Relaxed structures from a DFT study of a Si dangling bond (backed by two O and one Si) near the interface of SiO2 on Si(110)

They can include metastable forms and reference structures, such as a clean host or a free molecule. Learned potentials proposed many of the starting structures, and made any amorphous part.

A periodic cell (H5O73Si152, net moment 1 μB), relaxed in r2SCAN:
230
Lattice="10.8886 0 0 0 11.5491 0 -0.1241 0.8352 31.0585" pbc="T T T"
Si 1.527 4.099 0.528
Si 1.51 0.319 0.609
Si 7.931 2.158 0.628
Si 7.965 6.082 0.633
Si 2.87 6.047 0.682
Si 1.444 7.901 0.662
Si 2.732 9.87 0.701
Si 6.633 0.208 0.833
Si 2.912 2.204 0.766
Si 6.678 4.133 0.845
Si 8.077 9.928 0.803
Si 6.695 8.036 0.856
Si 9.508 2.199 2.431
Si 0.034 4.115 2.429
Si 9.525 6.04 2.444
Si 0.019 0.297 2.488
Si 0 7.958 2.542
Si 9.547 9.908 2.618
Si 4.075 6.041 2.699
Si 3.998 9.884 2.691
Si 5.351 0.249 2.763
Si 4.057 2.208 2.787
Si 5.406 4.12 2.779
Si 5.388 7.994 2.773
Si 8.189 2.194 4.447
Si 1.298 0.28 4.503
Si 1.291 4.125 4.47
Si 8.193 6.041 4.452
Si 1.301 7.963 4.524
Si 6.821 0.269 4.575
Si 2.64 2.205 4.615
Si 6.84 4.12 4.595
Si 2.657 6.042 4.556
Si 6.833 7.969 4.597
Si 2.64 9.896 4.577
Si 8.185 9.899 4.553
Si 9.502 2.193 6.416
Si 10.852 4.124 6.422
Si 9.499 6.048 6.424
Si 5.427 0.274 6.477
Si 10.858 0.273 6.452
Si 4.059 2.201 6.491
Si 5.435 4.121 6.486
Si 4.06 6.04 6.458
Si 5.428 7.967 6.489
Si 10.858 7.966 6.465
Si 4.058 9.896 6.468
Si 9.509 9.895 6.488
Si 1.345 0.27 8.375
Si 6.774 0.271 8.402
Si 2.702 2.198 8.406
Si 8.137 2.195 8.35
Si 1.337 4.121 8.352
Si 6.778 4.12 8.409
Si 2.706 6.043 8.384
Si 8.133 6.048 8.356
Si 1.347 7.967 8.382
Si 6.771 7.97 8.419
Si 2.708 9.894 8.402
Si 8.133 9.894 8.399
Si 4.054 2.195 10.33
Si 9.504 2.192 10.273
Si -0.028 4.123 10.278
Si 5.417 4.12 10.33
Si 4.058 6.045 10.314
Si 9.501 6.05 10.276
Si -0.016 7.969 10.309
Si 5.418 7.971 10.35
Si 4.056 9.893 10.341
Si 9.509 9.89 10.31
Si -0.022 11.816 10.301
Si 5.415 11.818 10.325
Si 2.679 2.193 12.239
Si 8.141 2.189 12.198
Si 1.327 4.126 12.21
Si 6.786 4.12 12.242
Si 2.696 6.047 12.231
Si 8.144 6.049 12.205
Si 8.156 9.891 12.236
Si 1.328 11.81 12.24
Si 6.786 11.806 12.235
Si 1.333 7.971 12.251
Si 6.783 7.979 12.277
Si 2.696 9.894 12.272
Si 4.068 2.177 14.134
Si 9.516 2.185 14.102
Si -0.031 4.117 14.133
Si 4.08 6.061 14.138
Si 9.497 6.055 14.123
Si 5.411 4.107 14.16
Si -0.023 7.971 14.185
Si 5.413 7.988 14.211
Si 4.034 9.898 14.227
Si 9.495 9.885 14.174
Si -0.025 11.809 14.172
Si 5.417 11.814 14.153
Si 8.204 2.19 16.034
Si 1.452 4.101 15.968
Si 8.074 6.05 15.993
Si 2.71 6.061 16.034
Si 2.764 2.159 16.075
Si 6.785 4.089 16.068
Si 8.077 9.896 16.061
Si 1.318 11.841 16.118
Si 6.775 11.843 16.07
Si 1.291 7.961 16.153
Si 6.7 7.982 16.196
Si 2.663 9.89 16.182
Si 9.496 5.934 17.82
Si 9.626 2.321 17.936
Si 0.166 4.187 17.869
Si 4.111 2.177 18.02
Si 5.452 4.103 18.023
Si 4.026 5.976 17.972
Si 10.674 7.955 18.022
Si 9.412 9.952 17.97
Si 5.443 11.789 18.015
Si -0.059 11.812 18.054
Si 5.277 7.933 18.163
Si 3.973 9.963 18.178
O 8.571 2.753 19.134
O 8.569 5.51 19.125
H 3.205 2.189 19.209
O 0.981 4.335 19.314
O 3.091 5.925 19.326
O 6.423 11.71 19.339
O 6.356 4.126 19.414
O 8.522 10.078 19.359
O 0.835 11.593 19.426
O 6.094 7.667 19.59
O 3.097 10.258 19.564
Si 7.945 4.133 19.716
Si 1.904 5.314 20.224
Si 0.276 7.901 20.311
Si 7.426 10.845 20.26
Si 1.744 10.65 20.381
O 1.061 6.564 20.82
O 1.031 9.256 20.815
Si 6.108 8.181 21.117
O 6.648 9.707 21.108
O 8.313 4.12 21.265
O 8.1 11.883 21.299
O 2.502 4.484 21.461
O 4.625 8.21 21.784
O 1.93 11.452 21.763
O 6.987 7.205 22.086
O 3.126 2.083 22.375
O 4.967 3.98 22.355
Si 3.376 3.676 22.525
Si 8.75 4.614 22.719
Si 7.722 0.838 22.79
O 6.636 2.025 22.787
O 9.206 6.179 22.775
Si 2.1 0.981 22.958
O 9.989 3.736 23.244
Si 8.113 7.278 23.268
O 0.733 1.705 23.437
Si 6.106 3.425 23.382
Si 4.455 8.334 23.392
O 8.43 8.874 23.429
O 9.065 1.278 23.547
O 7.387 4.395 23.59
O 7.039 11.175 23.577
O 3.216 9.285 23.757
Si 10.229 2.305 23.968
O 4.137 6.861 24.003
O 5.831 8.93 24.024
H 0.391 9.59 23.958
O 2.955 4.044 24.054
Si 7.241 9.715 24.194
O 2.689 11.764 24.259
O 5.367 3.278 24.826
O 7.834 6.852 24.824
O 0.813 9.914 24.755
Si 2.397 10.248 24.771
Si 3.917 3.796 25.346
Si 3.617 6.693 25.534
O 10.132 2.539 25.575
O 2.015 6.943 25.616
O 7.608 9.916 25.754
O 10.285 7.14 25.911
O 9.051 4.876 26.118
O 4.021 5.23 26.099
Si 8.809 6.475 26.07
O 3.282 2.675 26.303
O 2.878 10.04 26.303
H 6.697 12.251 26.281
O 4.369 7.847 26.368
Si 9.465 3.442 26.742
Si 0.812 7.046 26.689
Si 6.787 10.881 26.785
O 5.324 10.266 26.973
Si 4.078 9.275 27.073
O 8.136 2.789 27.412
O 8.123 7.039 27.419
O 1.375 1.307 27.569
Si 2.655 2.277 27.726
O 0.894 5.766 27.657
O 1.035 8.305 27.665
O 10.481 3.597 27.996
O 7.493 10.862 28.238
O 9.873 12.021 28.35
O 2.184 3.629 28.489
O 9.702 9.416 28.498
O 3.738 1.475 28.629
Si 0.807 4.475 28.594
O 3.855 8.893 28.633
O 7.38 4.947 28.708
Si 0.551 12.119 28.745
Si 7.454 3.349 28.772
Si 7.413 6.547 28.777
Si 0.38 9.174 28.838
O 5.93 2.832 28.852
O 5.903 7.134 28.862
O 1.128 10.612 28.915
Si 8.948 10.796 28.886
Si 4.759 7.988 29.633
Si 4.806 2.05 29.695
O 8.304 2.907 30.093
O 0.57 4.876 30.146
O 8.293 6.983 30.082
O 0.684 1.331 30.172
O 0.499 8.498 30.301
O 3.765 6.989 30.434
O 8.867 10.877 30.495
O 5.529 0.884 30.551
O 5.517 8.991 30.646
H 3.55 10.706 30.619
O 4.012 3.032 30.706
H 5.593 5.027 30.773

A periodic cell (H5O73Si152, charge +1), relaxed in HSE06:
230
Lattice="10.8886 0 0 0 11.5491 0 -0.1241 0.8352 31.0585" pbc="T T T"
Si 1.512 0.314 0.644
Si 1.531 4.094 0.556
Si 7.93 2.166 0.656
Si 2.871 6.047 0.696
Si 7.961 6.085 0.658
Si 1.445 7.899 0.696
Si 2.732 9.867 0.736
Si 2.913 2.2 0.796
Si 8.063 9.93 0.824
Si 6.63 0.218 0.859
Si 6.677 4.137 0.874
Si 6.688 8.036 0.879
Si 0.032 4.117 2.448
Si 0.015 0.298 2.511
Si 9.51 2.201 2.453
Si 9.524 6.04 2.464
Si -0.005 7.959 2.565
Si 9.546 9.909 2.63
Si 4.076 6.041 2.714
Si 3.999 9.884 2.719
Si 5.348 0.25 2.787
Si 4.062 2.209 2.812
Si 5.405 4.122 2.805
Si 5.383 7.993 2.794
Si 1.298 0.281 4.518
Si 8.189 2.196 4.461
Si 1.291 4.127 4.483
Si 8.192 6.042 4.466
Si 1.302 7.964 4.54
Si 6.826 0.27 4.589
Si 2.637 2.207 4.63
Si 6.843 4.121 4.612
Si 2.655 6.044 4.565
Si 6.835 7.97 4.61
Si 2.636 9.897 4.596
Si 8.185 9.899 4.564
Si 9.504 2.195 6.423
Si 10.851 4.125 6.429
Si 9.501 6.049 6.432
Si 5.426 0.276 6.483
Si 10.856 0.274 6.46
Si 4.062 2.202 6.497
Si 5.434 4.122 6.494
Si 4.063 6.042 6.461
Si 5.428 7.969 6.496
Si 10.856 7.967 6.474
Si 4.061 9.897 6.476
Si 9.511 9.896 6.494
Si 8.136 2.197 8.35
Si 1.349 0.271 8.375
Si 6.777 0.273 8.402
Si 2.703 2.199 8.406
Si 1.342 4.123 8.352
Si 6.78 4.122 8.41
Si 2.707 6.044 8.382
Si 8.132 6.05 8.357
Si 1.351 7.969 8.383
Si 6.774 7.971 8.422
Si 2.709 9.895 8.404
Si 8.133 9.896 8.4
Si 4.058 2.196 10.325
Si 9.508 2.194 10.265
Si -0.027 4.125 10.271
Si 5.417 4.121 10.324
Si 4.063 6.047 10.306
Si 9.505 6.051 10.27
Si -0.018 7.971 10.301
Si 5.42 7.973 10.347
Si 4.061 9.895 10.334
Si 9.512 9.893 10.305
Si -0.021 11.818 10.294
Si 5.416 11.82 10.318
Si 2.68 2.195 12.228
Si 8.142 2.192 12.183
Si 1.332 4.128 12.197
Si 6.79 4.122 12.229
Si 2.698 6.049 12.216
Si 8.145 6.051 12.193
Si 1.342 7.974 12.231
Si 8.157 9.893 12.228
Si 1.332 11.812 12.226
Si 6.792 11.809 12.22
Si 6.789 7.981 12.27
Si 2.7 9.898 12.259
Si 4.074 2.179 14.116
Si 9.518 2.188 14.081
Si -0.027 4.116 14.116
Si 5.413 4.11 14.139
Si 4.089 6.066 14.113
Si 9.501 6.052 14.108
Si 5.423 11.817 14.13
Si -0.03 7.973 14.15
Si 5.422 7.991 14.203
Si 4.044 9.901 14.204
Si 9.497 9.891 14.165
Si -0.024 11.814 14.151
Si 1.465 4.092 15.941
Si 8.198 2.195 16.002
Si 6.783 4.092 16.045
Si 2.726 6.047 16.009
Si 8.071 6.053 15.971
Si 6.777 11.848 16.044
Si 2.785 2.157 16.061
Si 1.337 7.965 16.078
Si 8.074 9.898 16.051
Si 1.325 11.851 16.087
Si 6.697 7.983 16.197
Si 2.678 9.911 16.159
Si 0.18 4.159 17.839
Si 9.496 5.886 17.793
Si 9.608 2.328 17.899
Si 4.033 5.969 17.947
Si 10.611 7.967 17.851
Si 4.131 2.175 18.006
Si 5.465 4.102 18.004
Si 9.401 10.007 17.967
Si -0.045 11.847 18.017
Si 5.467 11.79 17.995
Si 3.986 9.978 18.149
Si 5.271 7.932 18.165
O 8.582 2.762 19.111
O 8.599 5.51 19.12
H 3.23 2.187 19.197
O 0.977 4.287 19.302
O 3.056 5.921 19.286
O 6.457 11.677 19.302
O 6.374 4.142 19.385
O 8.569 10.074 19.386
O 0.845 11.651 19.393
O 3.093 10.282 19.532
O 6.057 7.664 19.602
Si 7.956 4.134 19.706
Si 0.728 7.917 19.912
Si 1.907 5.256 20.189
Si 1.757 10.722 20.338
Si 7.438 10.836 20.264
O 1.035 6.577 20.699
O 1.02 9.268 20.67
Si 6.089 8.18 21.131
O 6.653 9.693 21.088
O 8.316 4.115 21.249
O 8.08 11.886 21.302
O 2.471 4.521 21.479
O 4.608 8.227 21.795
O 1.895 11.44 21.751
O 6.964 7.203 22.093
O 3.033 2.089 22.331
O 4.919 3.948 22.342
Si 3.332 3.663 22.532
Si 8.718 4.608 22.713
Si 7.688 0.831 22.796
O 6.601 2.015 22.779
O 9.174 6.174 22.753
Si 2.039 0.978 22.953
O 9.942 3.728 23.258
Si 8.089 7.267 23.281
O 0.672 1.692 23.425
Si 6.067 3.413 23.37
Si 4.437 8.344 23.409
O 8.406 8.86 23.43
O 9.011 1.281 23.57
O 7.337 4.4 23.551
O 7.002 11.156 23.556
O 3.212 9.306 23.766
Si 10.183 2.298 23.985
O 4.088 6.874 24.003
O 5.826 8.909 24.029
O 2.922 4.018 24.058
Si 7.227 9.71 24.193
O 2.663 11.782 24.242
O 0.791 10.071 24.618
O 5.337 3.274 24.813
O 7.852 6.836 24.838
H 0.349 9.243 24.806
Si 2.385 10.272 24.772
Si 3.892 3.788 25.351
Si 3.596 6.698 25.543
O 10.106 2.537 25.586
O 1.996 6.949 25.655
O 7.607 9.928 25.741
O 10.291 7.157 25.944
O 9.072 4.882 26.14
O 3.999 5.229 26.081
Si 8.814 6.475 26.098
H 6.697 0.708 26.279
O 3.268 2.674 26.315
O 2.878 10.026 26.294
O 4.363 7.843 26.367
Si 0.808 7.03 26.747
Si 9.463 3.442 26.767
Si 6.789 10.887 26.78
O 5.326 10.268 26.951
Si 4.086 9.275 27.072
O 8.134 2.805 27.441
O 8.122 7.035 27.438
O 1.387 1.297 27.607
Si 2.66 2.273 27.747
O 0.884 5.759 27.705
O 1.02 8.306 27.696
O 10.49 3.587 28.007
O 7.504 10.86 28.223
O 9.882 12.016 28.382
O 2.188 3.628 28.501
O 9.704 9.419 28.529
O 3.758 1.489 28.638
Si 0.807 4.455 28.628
O 3.876 8.899 28.631
O 7.379 4.956 28.73
Si 7.454 3.361 28.805
Si 7.411 6.551 28.802
Si 0.558 12.112 28.781
O 5.935 2.846 28.888
O 5.903 7.136 28.878
Si 0.376 9.175 28.879
O 1.13 10.606 28.946
Si 8.943 10.798 28.904
Si 4.76 7.992 29.647
Si 4.809 2.06 29.721
O 8.304 2.926 30.125
O 8.285 6.984 30.107
O 0.692 1.317 30.207
O 0.576 4.85 30.176
O 0.499 8.501 30.336
O 3.753 7.004 30.443
O 8.829 10.877 30.505
O 5.528 0.898 30.579
O 4.001 3.031 30.728
O 5.516 8.985 30.667
H 3.552 10.703 30.656
H 5.589 5.028 30.805

A periodic cell (H5O73Si152, net moment 1 μB), relaxed in HSE06:
230
Lattice="10.8886 0 0 0 11.5491 0 -0.1241 0.8352 31.0585" pbc="T T T"
Si 1.53 4.094 0.544
Si 1.513 0.315 0.638
Si 7.932 2.166 0.649
Si 7.962 6.086 0.65
Si 2.871 6.048 0.689
Si 1.444 7.9 0.69
Si 2.732 9.868 0.733
Si 2.915 2.201 0.787
Si 8.064 9.932 0.816
Si 6.629 0.219 0.852
Si 6.678 4.138 0.867
Si 6.688 8.037 0.872
Si 9.509 2.202 2.449
Si 0.032 4.117 2.44
Si 0.016 0.299 2.506
Si 9.523 6.041 2.458
Si -0.004 7.959 2.561
Si 9.545 9.91 2.624
Si 4.074 6.041 2.708
Si 4 9.885 2.715
Si 5.349 0.252 2.781
Si 4.061 2.21 2.804
Si 5.406 4.123 2.798
Si 5.384 7.994 2.788
Si 1.297 0.282 4.514
Si 8.188 2.196 4.459
Si 1.289 4.128 4.478
Si 8.192 6.042 4.462
Si 1.3 7.964 4.536
Si 6.824 0.271 4.586
Si 2.637 2.207 4.624
Si 6.841 4.122 4.609
Si 2.655 6.044 4.562
Si 6.833 7.97 4.606
Si 2.637 9.897 4.593
Si 8.185 9.899 4.559
Si 9.502 2.195 6.422
Si 10.851 4.126 6.426
Si 9.499 6.05 6.429
Si 5.426 0.276 6.482
Si 10.856 0.274 6.457
Si 4.059 2.202 6.494
Si 5.433 4.122 6.492
Si 4.06 6.042 6.46
Si 5.427 7.969 6.493
Si 10.856 7.968 6.471
Si 4.059 9.897 6.475
Si 9.509 9.896 6.491
Si 1.346 0.271 8.375
Si 6.774 0.272 8.402
Si 2.701 2.199 8.404
Si 8.135 2.197 8.351
Si 1.338 4.122 8.351
Si 6.778 4.122 8.409
Si 2.705 6.044 8.383
Si 8.131 6.05 8.355
Si 1.348 7.969 8.383
Si 6.771 7.971 8.42
Si 2.707 9.895 8.404
Si 8.131 9.895 8.398
Si 4.054 2.196 10.324
Si 9.504 2.194 10.268
Si -0.029 4.125 10.272
Si 5.415 4.121 10.324
Si 4.059 6.047 10.309
Si 9.502 6.051 10.27
Si -0.017 7.97 10.304
Si 5.418 7.972 10.347
Si 4.057 9.894 10.337
Si 9.509 9.891 10.304
Si -0.024 11.817 10.295
Si 5.414 11.82 10.32
Si 2.676 2.194 12.226
Si 8.139 2.191 12.188
Si 1.328 4.129 12.199
Si 6.786 4.122 12.23
Si 2.695 6.05 12.222
Si 8.143 6.051 12.194
Si 1.334 7.973 12.24
Si 8.155 9.892 12.227
Si 1.328 11.81 12.228
Si 6.787 11.807 12.226
Si 6.784 7.98 12.27
Si 2.696 9.895 12.263
Si 4.068 2.178 14.114
Si 9.519 2.187 14.086
Si -0.031 4.12 14.118
Si 5.408 4.109 14.14
Si 4.08 6.065 14.125
Si 9.499 6.058 14.107
Si 5.417 11.815 14.138
Si -0.023 7.972 14.169
Si 5.415 7.99 14.201
Si 4.035 9.898 14.213
Si 9.496 9.884 14.161
Si -0.027 11.81 14.154
Si 1.458 4.102 15.945
Si 8.207 2.193 16.013
Si 6.79 4.09 16.036
Si 2.709 6.065 16.018
Si 8.071 6.052 15.97
Si 8.075 9.897 16.044
Si 6.781 11.846 16.047
Si 2.767 2.159 16.05
Si 1.287 7.962 16.135
Si 1.321 11.842 16.092
Si 6.698 7.983 16.186
Si 2.66 9.89 16.16
Si 0.171 4.192 17.845
Si 9.496 5.933 17.792
Si 9.635 2.326 17.908
Si 4.121 2.176 17.987
Si 5.46 4.099 17.986
Si 4.03 5.969 17.953
Si 10.662 7.958 17.995
Si 9.41 9.962 17.952
Si -0.052 11.818 18.024
Si 5.447 11.786 17.987
Si 3.971 9.969 18.149
Si 5.269 7.934 18.152
O 8.595 2.753 19.115
O 8.576 5.502 19.096
H 3.218 2.192 19.175
O 0.981 4.343 19.288
O 3.107 5.896 19.308
O 8.529 10.104 19.341
O 6.411 11.695 19.317
O 6.369 4.112 19.369
O 0.843 11.606 19.39
O 3.106 10.285 19.531
O 6.066 7.672 19.587
Si 7.953 4.128 19.686
Si 1.905 5.314 20.202
Si 7.421 10.848 20.244
Si 0.281 7.911 20.282
Si 1.749 10.664 20.346
O 1.05 9.261 20.748
O 1.074 6.577 20.778
Si 6.101 8.185 21.113
O 6.66 9.7 21.088
O 8.297 4.123 21.239
O 8.071 11.893 21.288
O 2.479 4.491 21.453
O 1.925 11.462 21.728
O 4.625 8.225 21.789
O 6.973 7.208 22.085
O 4.934 3.962 22.344
O 3.076 2.089 22.364
Si 3.342 3.673 22.516
Si 8.721 4.605 22.697
Si 7.694 0.831 22.782
O 6.605 2.014 22.788
O 9.182 6.166 22.763
Si 2.059 0.974 22.936
O 9.947 3.722 23.236
Si 8.1 7.269 23.265
O 0.691 1.693 23.418
Si 6.075 3.417 23.367
Si 4.448 8.341 23.394
O 8.417 8.861 23.432
O 9.024 1.274 23.553
O 7.352 4.393 23.558
O 7.015 11.159 23.558
O 3.216 9.293 23.766
Si 10.195 2.294 23.96
O 2.933 4.043 24.047
O 4.107 6.873 24.002
O 5.828 8.916 24.03
Si 7.233 9.709 24.184
O 2.661 11.776 24.243
H 0.387 9.184 24.645
O 0.793 10.049 24.627
O 5.344 3.283 24.816
O 7.852 6.842 24.829
Si 2.388 10.264 24.759
Si 3.896 3.797 25.335
Si 3.604 6.7 25.535
O 10.109 2.539 25.567
O 2.003 6.958 25.647
O 7.607 9.925 25.739
O 10.294 7.153 25.938
O 9.07 4.883 26.135
O 3.998 5.232 26.084
Si 8.813 6.477 26.082
H 6.691 0.707 26.269
O 3.267 2.682 26.302
O 2.884 10.027 26.287
O 4.368 7.84 26.371
Si 9.468 3.442 26.747
Si 0.813 7.033 26.734
Si 6.789 10.887 26.77
O 5.329 10.267 26.962
Si 4.087 9.275 27.064
O 8.142 2.805 27.434
O 8.125 7.035 27.43
O 1.393 1.297 27.601
Si 2.665 2.277 27.732
O 0.895 5.76 27.693
O 1.021 8.302 27.696
O 10.496 3.588 27.99
O 7.508 10.871 28.215
O 9.888 12.02 28.376
O 2.191 3.626 28.496
O 9.704 9.423 28.525
O 3.765 1.493 28.624
Si 0.811 4.456 28.613
O 3.874 8.899 28.627
O 7.383 4.956 28.727
Si 7.463 3.361 28.796
Si 7.414 6.552 28.792
Si 0.564 12.113 28.773
O 5.944 2.846 28.884
O 5.906 7.136 28.875
Si 0.376 9.176 28.871
O 1.133 10.606 28.94
Si 8.945 10.803 28.895
Si 4.761 7.993 29.639
Si 4.813 2.062 29.711
O 8.31 2.928 30.119
O 8.287 6.986 30.099
O 0.696 1.317 30.2
O 0.577 4.85 30.163
O 0.496 8.506 30.332
O 3.756 7.005 30.438
O 8.829 10.882 30.497
O 5.527 0.898 30.572
O 4.003 3.031 30.719
O 5.517 8.986 30.659
H 3.551 10.703 30.651
H 5.591 5.028 30.798

A periodic cell (H5O73Si152, charge -1), relaxed in HSE06:
230
Lattice="10.8886 0 0 0 11.5491 0 -0.1241 0.8352 31.0585" pbc="T T T"
Si 1.522 4.094 0.539
Si 1.511 0.317 0.641
Si 7.96 6.087 0.642
Si 7.929 2.165 0.651
Si 2.866 6.047 0.689
Si 1.441 7.901 0.681
Si 2.729 9.869 0.734
Si 2.912 2.204 0.788
Si 8.06 9.932 0.814
Si 6.623 0.218 0.852
Si 6.676 4.138 0.865
Si 6.683 8.036 0.869
Si 0.029 4.118 2.44
Si 0.012 0.299 2.508
Si 9.504 2.202 2.452
Si 9.518 6.041 2.455
Si -0.008 7.96 2.552
Si 9.54 9.91 2.623
Si 4.069 6.041 2.708
Si 3.996 9.885 2.716
Si 5.346 0.253 2.782
Si 4.057 2.212 2.805
Si 5.405 4.124 2.798
Si 5.381 7.993 2.787
Si 1.293 0.283 4.517
Si 8.185 2.197 4.463
Si 1.284 4.129 4.479
Si 8.19 6.043 4.463
Si 1.295 7.965 4.529
Si 6.819 0.272 4.588
Si 2.634 2.209 4.626
Si 6.837 4.123 4.61
Si 2.652 6.045 4.563
Si 6.829 7.97 4.606
Si 2.634 9.898 4.594
Si 8.181 9.9 4.56
Si 9.498 2.197 6.428
Si 10.848 4.127 6.43
Si 9.495 6.051 6.431
Si 5.423 0.277 6.486
Si 10.853 0.275 6.462
Si 4.055 2.204 6.498
Si 5.43 4.124 6.495
Si 4.056 6.043 6.463
Si 5.423 7.97 6.496
Si 10.854 7.969 6.465
Si 4.055 9.898 6.479
Si 9.505 9.897 6.492
Si 1.341 0.273 8.382
Si 6.77 0.275 8.408
Si 2.698 2.201 8.409
Si 8.133 2.199 8.358
Si 1.334 4.125 8.357
Si 6.774 4.123 8.414
Si 2.702 6.046 8.387
Si 8.129 6.051 8.36
Si 1.343 7.971 8.376
Si 6.767 7.973 8.424
Si 2.704 9.897 8.409
Si 8.129 9.897 8.4
Si 4.05 2.199 10.33
Si 9.5 2.196 10.278
Si -0.032 4.127 10.281
Si 5.413 4.123 10.33
Si 4.054 6.048 10.316
Si 9.498 6.054 10.276
Si -0.018 7.972 10.296
Si 4.053 9.897 10.344
Si 9.505 9.892 10.307
Si -0.027 11.819 10.304
Si 5.412 11.823 10.328
Si 5.415 7.974 10.352
Si 2.673 2.197 12.233
Si 8.136 2.194 12.202
Si 1.324 4.131 12.211
Si 6.783 4.126 12.238
Si 2.691 6.054 12.229
Si 8.142 6.053 12.203
Si 1.328 7.976 12.231
Si 8.153 9.896 12.231
Si 1.324 11.813 12.239
Si 6.783 11.809 12.236
Si 6.781 7.982 12.274
Si 2.693 9.897 12.27
Si 4.069 2.182 14.12
Si 9.517 2.19 14.102
Si -0.034 4.127 14.133
Si 5.405 4.117 14.149
Si 4.07 6.07 14.14
Si 9.498 6.068 14.117
Si -0.014 7.976 14.163
Si 5.409 7.993 14.204
Si 4.026 9.899 14.227
Si 9.495 9.882 14.161
Si -0.031 11.81 14.167
Si 5.414 11.816 14.153
Si 2.757 2.164 16.049
Si 8.208 2.197 16.035
Si 1.456 4.113 15.96
Si 6.794 4.102 16.042
Si 2.687 6.091 16.025
Si 8.086 6.061 15.993
Si 8.087 9.893 16.052
Si 1.323 11.839 16.105
Si 6.786 11.841 16.062
Si 1.228 7.963 16.161
Si 6.702 7.985 16.18
Si 2.639 9.869 16.164
Si 9.52 5.991 17.817
Si 9.655 2.332 17.928
Si 0.167 4.223 17.863
Si 9.438 9.914 17.949
Si 4.115 2.181 17.981
Si 5.445 4.112 17.983
Si 4.007 5.985 17.967
Si -0.059 11.795 18.037
Si 5.43 11.783 17.994
Si 5.271 7.935 18.146
Si 10.75 7.96 18.132
Si 3.954 9.96 18.158
O 8.601 2.757 19.129
O 8.573 5.504 19.09
H 3.207 2.198 19.164
O 0.98 4.383 19.299
O 3.098 5.93 19.325
O 8.505 10.134 19.299
O 6.38 11.709 19.338
O 6.366 4.112 19.358
O 0.828 11.557 19.403
O 3.098 10.268 19.54
O 6.096 7.671 19.567
Si 7.95 4.138 19.68
Si 1.884 5.372 20.231
Si 7.418 10.853 20.228
Si 1.731 10.609 20.369
Si 0.064 7.913 20.595
O 1.067 6.585 20.865
O 1.069 9.239 20.851
Si 6.149 8.174 21.094
O 6.671 9.701 21.082
O 8.26 4.135 21.243
O 8.073 11.888 21.286
O 2.503 4.486 21.434
O 1.932 11.473 21.724
O 4.678 8.184 21.785
O 7.042 7.212 22.061
O 3.09 2.095 22.388
O 4.951 3.955 22.352
Si 3.352 3.684 22.507
Si 8.717 4.582 22.701
Si 7.698 0.807 22.783
O 6.616 1.994 22.803
O 9.216 6.122 22.808
Si 2.075 0.97 22.933
O 9.939 3.671 23.207
Si 8.165 7.277 23.24
O 0.7 1.667 23.44
Si 6.083 3.399 23.375
Si 4.492 8.317 23.382
O 8.463 8.873 23.437
O 9.035 1.224 23.567
O 7.363 4.364 23.585
O 7.014 11.138 23.56
O 3.282 9.3 23.743
H 0.451 9.549 23.896
Si 10.195 2.265 23.956
O 2.945 4.06 24.043
O 4.127 6.861 24.006
O 5.867 8.879 24.037
Si 7.26 9.691 24.186
O 2.666 11.754 24.237
O 0.855 9.837 24.715
Si 2.422 10.233 24.742
O 5.344 3.258 24.821
O 7.864 6.863 24.809
Si 3.901 3.795 25.327
Si 3.616 6.686 25.532
O 10.1 2.533 25.563
O 2.017 6.93 25.645
O 7.624 9.924 25.744
O 10.289 7.123 25.948
O 9.034 4.873 26.123
O 4.023 5.223 26.089
Si 8.805 6.473 26.066
O 3.256 2.686 26.296
O 2.903 10.034 26.28
H 6.681 12.249 26.267
O 4.37 7.83 26.377
Si 9.461 3.444 26.735
Si 0.817 7.05 26.712
Si 6.796 10.879 26.766
O 5.344 10.246 26.975
Si 4.091 9.266 27.061
O 8.148 2.796 27.443
O 8.108 7.027 27.417
O 1.387 1.307 27.605
Si 2.659 2.288 27.727
O 0.909 5.794 27.708
O 1.031 8.319 27.676
O 10.497 3.612 27.971
O 7.511 10.877 28.215
O 9.888 12.024 28.382
O 2.187 3.636 28.493
O 9.707 9.426 28.525
O 3.76 1.505 28.622
Si 0.811 4.478 28.602
O 3.87 8.896 28.626
O 7.386 4.952 28.739
Si 7.468 3.358 28.8
Si 7.412 6.55 28.784
Si 0.563 12.118 28.775
O 5.947 2.845 28.891
O 5.901 7.128 28.88
Si 0.384 9.18 28.855
O 1.135 10.613 28.941
Si 8.947 10.804 28.894
Si 4.757 7.99 29.636
Si 4.808 2.065 29.71
O 8.313 2.923 30.124
O 8.284 6.99 30.093
O 0.693 1.32 30.205
O 0.57 4.848 30.16
O 0.506 8.505 30.316
O 3.754 7.003 30.441
O 8.827 10.881 30.498
O 5.518 0.899 30.573
O 4 3.034 30.719
O 5.512 8.985 30.657
H 3.547 10.706 30.652
H 5.586 5.025 30.799
